Relaxed structures: P63mc Ru7B3(0001) on Fm-3m Pd(111)

1 cell of Ru7B3(0001) on 7 of Pd(111), with [2-1-10] along [2-31]; the film is strained by −2.2% and −2.2% in the plane and +2.1% along its normal. The learned potential PET-MAD placed the film on the substrate, for up to three pairs of terminations. DFT then relaxed up to 6 Å on each side of the interface, with the rest of the substrate held and the rest of the film rigid, and the same atoms of each slab alone.

The interface (15 B, 42 Pd and 35 Ru atoms), relaxed in r2SCAN+rVV10:
92
Lattice="-1.3779 7.1597 0 -5.5115 -4.7731 0 0 0 38.4" pbc="T T F"
Pd -5.509 -1.591 7.319
Pd -2.753 -1.591 7.319
Pd -4.131 0.795 7.319
Pd -1.375 0.795 7.319
Pd -5.509 3.182 7.319
Pd -2.753 3.182 7.319
Pd -1.375 5.568 7.319
Pd -5.511 -3.185 9.574
Pd -4.133 -0.799 9.574
Pd -1.377 -0.799 9.574
Pd -5.51 1.588 9.574
Pd -2.755 1.588 9.574
Pd -4.133 3.975 9.574
Pd -1.377 3.975 9.574
Pd -4.134 -2.387 11.802
Pd -5.511 0 11.802
Pd -2.756 0 11.802
Pd 0 0 11.802
Pd -4.134 2.387 11.802
Pd -1.378 2.387 11.802
Pd -2.756 4.773 11.802
Pd -5.508 -1.603 14.024
Pd -2.754 -1.591 14.04
Pd -1.387 0.8 14.024
Pd -2.745 3.188 14.023
Pd -4.152 0.797 14.062
Pd -5.5 3.163 14.062
Pd -1.365 5.585 14.062
Pd -5.498 -3.218 16.265
Pd -4.165 -0.798 16.27
Pd -1.36 -0.762 16.269
Pd -2.785 1.603 16.267
Pd -4.105 3.95 16.268
Pd -1.346 4 16.263
Pd -5.507 1.59 16.471
Pd -4.058 -2.438 18.428
Pd -2.823 -0.031 18.432
Pd -1.367 2.386 18.405
Pd -2.735 4.853 18.429
Pd -5.53 0.011 18.841
Pd -6.857 2.405 18.824
Pd -4.121 2.358 18.828
Ru -5.337 -2.111 20.554
Ru -1.881 0.908 20.555
Ru -2.38 3.568 20.551
Ru -2.739 -1.599 20.718
Ru -4.475 0.419 21.372
Ru -4.989 3.049 21.369
Ru -1.497 6.061 21.366
B -5.682 -3.776 21.78
B -6.271 -0.674 21.774
B -3.149 2.039 21.781
Ru -4.248 -1.885 22.865
Ru -2.229 -0.148 22.866
Ru -1.358 2.379 22.943
Ru -3.112 4.396 22.865
Ru -5.122 -4.418 23.727
Ru -5.994 0.128 23.726
Ru -3.984 1.877 23.729
B -3.912 -0.231 24.223
B -4.711 3.86 24.222
B -2.343 5.894 24.224
Ru -5.343 -2.1 25.262
Ru -1.87 0.909 25.265
Ru -2.375 3.558 25.262
Ru -2.738 -1.598 25.381
Ru -4.485 0.419 26.135
Ru -4.985 3.041 26.133
Ru -1.497 6.07 26.135
B -5.694 -3.751 26.612
B -6.28 -0.694 26.612
B -3.124 2.042 26.612
Ru -4.291 -1.899 27.654
Ru -2.219 -0.103 27.655
Ru -3.079 4.366 27.654
Ru -1.36 2.38 27.808
Ru -5.14 -4.39 28.585
Ru -6.004 0.103 28.582
Ru -3.955 1.879 28.583
B -3.907 -0.247 28.929
B -4.699 3.87 28.93
B -2.355 5.9 28.929
Ru -5.272 -2.086 30.132
Ru -2.732 -1.597 30.095
Ru -1.889 0.846 30.131
Ru -2.417 3.606 30.13
Ru -4.46 0.398 30.813
Ru -4.973 3.066 30.816
Ru -1.521 6.058 30.812
B -5.637 -3.813 31.098
B -6.25 -0.621 31.099
B -3.196 2.024 31.102

The strained slab of P63mc Ru7B3(0001) alone (15 B and 35 Ru atoms), relaxed in r2SCAN+rVV10:
50
Lattice="-1.3779 7.1597 0 -5.5115 -4.7731 0 0 0 24" pbc="T T F"
Ru -5.256 -2.089 6.708
Ru -1.889 0.828 6.714
Ru -2.426 3.613 6.708
Ru -2.73 -1.601 6.971
Ru -4.505 0.446 7.703
Ru -4.995 2.999 7.704
Ru -1.448 6.069 7.703
B -6.28 -0.711 7.846
B -5.694 -3.747 7.851
B -3.107 2.039 7.851
Ru -4.251 -1.896 9.043
Ru -2.225 -0.141 9.048
Ru -3.095 4.386 9.043
Ru -1.353 2.375 9.139
Ru -5.136 -4.395 9.961
Ru -6.002 0.094 9.957
Ru -3.946 1.874 9.961
B -3.914 -0.239 10.401
B -4.7 3.849 10.397
B -2.336 5.897 10.401
Ru -5.353 -2.106 11.428
Ru -1.858 0.92 11.433
Ru -2.359 3.541 11.429
Ru -2.732 -1.605 11.529
Ru -4.479 0.415 12.319
Ru -4.979 3.037 12.316
Ru -1.491 6.066 12.319
B -5.689 -3.756 12.796
B -6.274 -0.698 12.796
B -3.119 2.037 12.796
Ru -4.285 -1.903 13.838
Ru -2.213 -0.107 13.839
Ru -3.073 4.362 13.837
Ru -1.355 2.376 13.991
Ru -5.134 -4.394 14.768
Ru -5.998 0.099 14.765
Ru -3.949 1.875 14.767
B -3.902 -0.251 15.113
B -4.694 3.866 15.114
B -2.35 5.896 15.113
Ru -5.266 -2.09 16.315
Ru -2.726 -1.601 16.279
Ru -1.883 0.842 16.315
Ru -2.412 3.602 16.314
Ru -4.455 0.394 16.997
Ru -4.967 3.062 16.999
Ru -1.515 6.054 16.996
B -5.632 -3.817 17.281
B -6.244 -0.625 17.282
B -3.19 2.02 17.286

The interface (15 B, 42 Pd and 35 Ru atoms), relaxed in r2SCAN+rVV10:
92
Lattice="-1.3779 7.1597 0 -5.5115 -4.7731 0 0 0 38.4" pbc="T T F"
Pd -5.509 -1.591 7.336
Pd -2.753 -1.591 7.336
Pd -4.131 0.795 7.336
Pd -1.375 0.795 7.336
Pd -5.509 3.182 7.336
Pd -2.753 3.182 7.336
Pd -1.375 5.568 7.336
Pd -5.511 -3.185 9.591
Pd -4.133 -0.799 9.591
Pd -1.377 -0.799 9.591
Pd -5.51 1.588 9.591
Pd -2.755 1.588 9.591
Pd -4.133 3.975 9.591
Pd -1.377 3.975 9.591
Pd -4.134 -2.387 11.818
Pd -5.511 0 11.818
Pd -2.756 0 11.818
Pd 0 0 11.818
Pd -4.134 2.387 11.818
Pd -1.378 2.387 11.818
Pd -2.756 4.773 11.818
Pd -2.743 -1.563 14.041
Pd -5.536 3.179 14.043
Pd -2.735 3.161 14.041
Pd -5.483 -1.609 14.057
Pd -4.128 0.829 14.057
Pd -1.375 0.797 14.141
Pd -1.406 5.559 14.06
Pd -4.125 3.983 16.172
Pd -4.113 -0.688 16.261
Pd -5.593 1.56 16.265
Pd -1.29 3.926 16.261
Pd -5.476 -3.215 16.446
Pd -1.42 -0.791 16.442
Pd -2.724 1.643 16.442
Pd -3.884 -2.096 18.377
Pd -4.473 2.455 18.382
Pd -2.613 4.444 18.38
Pd -5.494 0.009 18.927
Pd -2.826 0.382 18.906
Pd -0.993 2.289 18.912
Pd -1.637 6.909 18.899
B -4.631 -1.494 20.428
B -4.628 1.513 20.434
B -1.721 4.785 20.427
Ru -4.214 -3.595 20.47
Ru -2.374 -1.682 20.471
Ru -3.013 2.926 20.472
Ru -2.926 0.572 21.611
Ru -0.785 2.277 21.62
Ru -1.752 6.727 21.607
Ru -5.497 0.005 21.685
Ru -3.803 -2.011 22.625
Ru -4.589 2.488 22.62
Ru -2.582 4.333 22.624
B -5.114 -3.687 22.975
B -1.994 -0.856 22.971
B -2.49 2.188 22.976
Ru -6.011 -1.48 24.042
Ru -3.941 0.315 24.043
Ru -6.532 1.211 24.044
Ru -1.362 0.81 24.146
Ru -4.255 -3.464 24.919
Ru -2.238 -1.699 24.921
Ru -3.101 2.83 24.919
B -4.324 -1.354 25.382
B -4.895 1.715 25.382
B -1.755 4.456 25.381
Ru -5.496 0.017 26.524
Ru -2.896 0.514 26.457
Ru -0.85 2.287 26.453
Ru -1.718 6.792 26.456
Ru -3.764 -1.983 27.326
Ru -4.63 2.512 27.328
Ru -2.581 4.288 27.325
B -5.072 -3.615 27.773
B -1.961 -0.925 27.773
B -2.561 2.198 27.769
Ru -5.987 -1.406 28.828
Ru -4.027 0.294 28.829
Ru -1.365 0.809 28.842
Ru -6.476 1.146 28.83
Ru -4.272 -3.464 29.736
Ru -2.228 -1.696 29.738
Ru -3.096 2.811 29.735
B -4.226 -1.45 30.479
B -4.858 1.84 30.473
B -1.884 4.416 30.466
Ru -0.387 -0.315 31.017
Ru -2.822 0.527 31.015
Ru -0.875 2.207 31.015
Ru -5.5 0.012 31.099

The strained slab of P63mc Ru7B3(0001) alone (15 B and 35 Ru atoms), relaxed in r2SCAN+rVV10:
50
Lattice="-1.3779 7.1597 0 -5.5115 -4.7731 0 0 0 24" pbc="T T F"
Ru -4.203 -3.447 6.677
Ru -2.247 -1.755 6.679
Ru -3.133 2.865 6.681
B -4.34 -1.313 6.815
B -4.915 1.681 6.814
B -1.707 4.46 6.814
Ru -2.92 0.511 7.7
Ru -0.833 2.321 7.688
Ru -1.69 6.766 7.679
Ru -5.49 0.016 7.865
Ru -3.758 -1.984 8.817
Ru -4.626 2.521 8.815
Ru -2.583 4.291 8.816
B -5.154 -3.633 9.122
B -1.926 -0.841 9.124
B -2.506 2.142 9.123
Ru -6.018 -1.49 10.189
Ru -3.927 0.322 10.192
Ru -6.545 1.232 10.187
Ru -1.366 0.818 10.311
Ru -4.261 -3.454 11.085
Ru -2.232 -1.696 11.089
Ru -3.104 2.827 11.09
B -4.323 -1.336 11.539
B -4.911 1.714 11.539
B -1.744 4.456 11.536
Ru -2.896 0.517 12.617
Ru -0.85 2.29 12.612
Ru -1.718 6.795 12.615
Ru -5.495 0.021 12.684
Ru -3.764 -1.98 13.486
Ru -4.629 2.515 13.488
Ru -2.58 4.291 13.485
B -5.072 -3.611 13.933
B -1.961 -0.921 13.933
B -2.561 2.201 13.929
Ru -5.986 -1.403 14.987
Ru -4.027 0.297 14.989
Ru -1.364 0.812 15.002
Ru -6.476 1.149 14.989
Ru -4.271 -3.461 15.896
Ru -2.227 -1.693 15.897
Ru -3.095 2.814 15.895
B -4.225 -1.447 16.638
B -4.858 1.843 16.632
B -1.883 4.419 16.625
Ru -0.386 -0.312 17.177
Ru -2.822 0.53 17.174
Ru -0.875 2.211 17.174
Ru -5.5 0.015 17.258
